Relaxed structures: Pm-3n Nb3Sn(100) on I41/amd TiO2(112)

1 cell of Nb3Sn(100) on 1 of TiO2(112), with [001] along [1-10]; the film is strained by +3.2% and +1.2% in the plane and −1.6% along its normal. The learned potential PET-MAD placed the film on the substrate, for up to three pairs of terminations. DFT then relaxed up to 6 Å on each side of the interface, with the rest of the substrate held and the rest of the film rigid, and the same atoms of each slab alone.

The interface (15 Nb, 32 O, 5 Sn and 16 Ti atoms), relaxed in r2SCAN+rVV10:
68
Lattice="5.3533 0 0 0 5.4594 0 0 0 44.8" pbc="T T F"
O 5.276 2.22 7.227
O 4.09 4.95 7.229
Ti 4.228 1.005 8.214
Ti 5.136 3.733 8.214
O 0.067 0.151 9.207
O 3.947 2.88 9.209
O 2.679 0.786 9.469
O 1.334 3.515 9.471
Ti 2.595 2.453 10.496
Ti 1.419 5.182 10.493
O 1.326 1.464 11.462
O 2.688 4.193 11.463
O 3.99 2.121 11.846
O 0.023 4.851 11.845
Ti 0 1.102 12.808
Ti 4.015 3.832 12.808
O 4.015 0.102 13.781
O 0 2.831 13.781
O 1.338 0.79 14.168
O 2.677 3.52 14.168
Ti 1.338 2.519 15.141
Ti 2.677 5.249 15.141
O 2.677 1.519 16.113
O 1.338 4.249 16.113
O 0 2.208 16.501
O 4.015 4.937 16.501
Ti 4.015 1.207 17.473
Ti 0 3.937 17.473
O 0 0.207 18.446
O 4.015 2.937 18.446
O 2.677 0.895 18.834
O 1.338 3.625 18.834
Ti 2.677 2.625 19.806
Ti 1.338 5.354 19.806
O 2.707 4.347 20.755
O 1.37 1.609 20.862
O 3.99 2.25 21.19
O 0.001 5.051 21.168
Ti 5.316 1.333 22.105
Ti 4.077 4.018 22.12
O 0.001 3.026 23.097
O 4.128 0.189 23.279
O 2.652 3.716 23.365
O 1.068 0.978 23.727
Ti 1.514 2.719 24.413
Ti 2.514 5.402 24.382
O 3.112 1.68 25.105
O 1.018 4.386 25.219
Nb 4.995 0.453 25.527
Nb 2.268 1.567 27.036
Sn 4.882 2.973 27.137
Nb 2.161 4.409 27.07
Nb 4.877 0.241 28.251
Sn 2.208 0.258 29.693
Nb 0.891 2.994 29.677
Nb 3.519 2.968 29.694
Nb 4.894 0.247 30.991
Nb 2.206 1.63 32.282
Sn 4.884 2.976 32.281
Nb 2.207 4.325 32.282
Nb 4.887 0.246 33.589
Sn 2.212 0.245 34.781
Nb 0.895 2.975 34.938
Nb 3.521 2.978 34.939
Nb 4.889 0.247 36.301
Nb 2.208 1.551 37.279
Nb 2.209 4.407 37.279
Sn 4.888 2.975 37.61

The strained slab of Pm-3n Nb3Sn(100) alone (15 Nb and 5 Sn atoms), relaxed in r2SCAN+rVV10:
20
Lattice="5.3533 0 0 0 5.4594 0 0 0 25.6" pbc="T T F"
Nb 4.594 0.323 6.956
Sn 4.81 3.053 7.941
Nb 2.127 1.653 8.207
Nb 2.127 4.454 8.207
Nb 4.771 0.323 9.344
Nb 3.408 3.053 10.632
Nb 0.798 3.053 10.668
Sn 2.099 0.324 10.758
Nb 4.775 0.323 12.04
Nb 2.088 1.706 13.292
Sn 4.766 3.052 13.291
Nb 2.089 4.401 13.292
Nb 4.769 0.323 14.599
Sn 2.093 0.322 15.791
Nb 0.777 3.051 15.948
Nb 3.403 3.054 15.949
Nb 4.771 0.323 17.311
Nb 2.089 1.627 18.289
Nb 2.09 4.483 18.29
Sn 4.77 3.051 18.621

The interface (15 Nb, 32 O, 5 Sn and 16 Ti atoms), relaxed in r2SCAN+rVV10:
68
Lattice="5.3533 0 0 0 5.4594 0 0 0 44.8" pbc="T T F"
O 5.276 2.22 6.897
O 4.09 4.95 6.899
Ti 4.228 1.005 7.884
Ti 5.136 3.733 7.884
O 0.067 0.151 8.878
O 3.947 2.88 8.879
O 2.679 0.786 9.139
O 1.334 3.515 9.141
Ti 2.595 2.453 10.166
Ti 1.419 5.182 10.163
O 1.326 1.464 11.132
O 2.688 4.193 11.133
O 3.99 2.121 11.517
O 0.023 4.851 11.515
Ti 0 1.102 12.478
Ti 4.015 3.832 12.478
O 4.015 0.102 13.451
O 0 2.831 13.451
O 1.338 0.79 13.838
O 2.677 3.52 13.838
Ti 1.338 2.519 14.811
Ti 2.677 5.249 14.811
O 2.677 1.519 15.784
O 1.338 4.249 15.784
O 0 2.208 16.171
O 4.015 4.937 16.171
Ti 4.015 1.207 17.144
Ti 0 3.937 17.144
O 0 0.207 18.117
O 4.015 2.937 18.117
O 2.677 0.895 18.504
O 1.338 3.625 18.504
Ti 2.677 2.625 19.477
Ti 1.338 5.354 19.477
O 1.348 1.622 20.477
O 2.68 4.357 20.471
O 4.015 2.3 20.875
O 0.004 5.032 20.869
Ti 0.009 1.287 21.798
Ti 4.001 4.038 21.786
O 4.13 0.283 22.922
O 5.287 2.997 22.862
O 1.435 0.968 23.191
O 2.688 3.777 23.181
Ti 1.353 2.709 23.985
Ti 2.767 0.007 24.191
O 2.21 1.618 25.506
O 1.972 4.247 25.529
Sn 4.767 0.2 26.435
Nb 3.491 2.98 26.522
Nb 0.741 2.874 26.592
Nb 2.086 0.204 27.361
Nb 4.76 1.61 29.014
Nb 4.779 4.3 29.033
Sn 2.114 2.964 29.094
Nb 2.111 0.232 30.24
Sn 4.789 0.239 31.619
Nb 0.747 2.972 31.617
Nb 3.479 2.964 31.617
Nb 2.111 0.239 32.929
Sn 2.111 2.967 34.146
Nb 4.786 1.625 34.273
Nb 4.786 4.314 34.274
Nb 2.112 0.238 35.563
Nb 0.843 2.972 36.717
Nb 3.384 2.975 36.715
Sn 4.788 0.243 37.021
Nb 2.11 0.243 37.959

The strained slab of Pm-3n Nb3Sn(100) alone (15 Nb and 5 Sn atoms), relaxed in r2SCAN+rVV10:
20
Lattice="5.3533 0 0 0 5.4594 0 0 0 25.6" pbc="T T F"
Sn 4.804 0.242 6.922
Nb 0.644 2.971 7.308
Nb 3.61 2.972 7.307
Nb 2.127 0.243 8.312
Nb 4.803 1.597 9.646
Nb 4.804 4.349 9.648
Sn 2.127 2.973 9.756
Nb 2.126 0.244 10.958
Sn 4.803 0.245 12.293
Nb 0.761 2.978 12.291
Nb 3.493 2.97 12.292
Nb 2.125 0.245 13.604
Sn 2.125 2.974 14.82
Nb 4.8 1.632 14.947
Nb 4.8 4.32 14.949
Nb 2.126 0.245 16.238
Nb 0.857 2.979 17.391
Nb 3.398 2.982 17.39
Sn 4.802 0.249 17.695
Nb 2.124 0.249 18.634
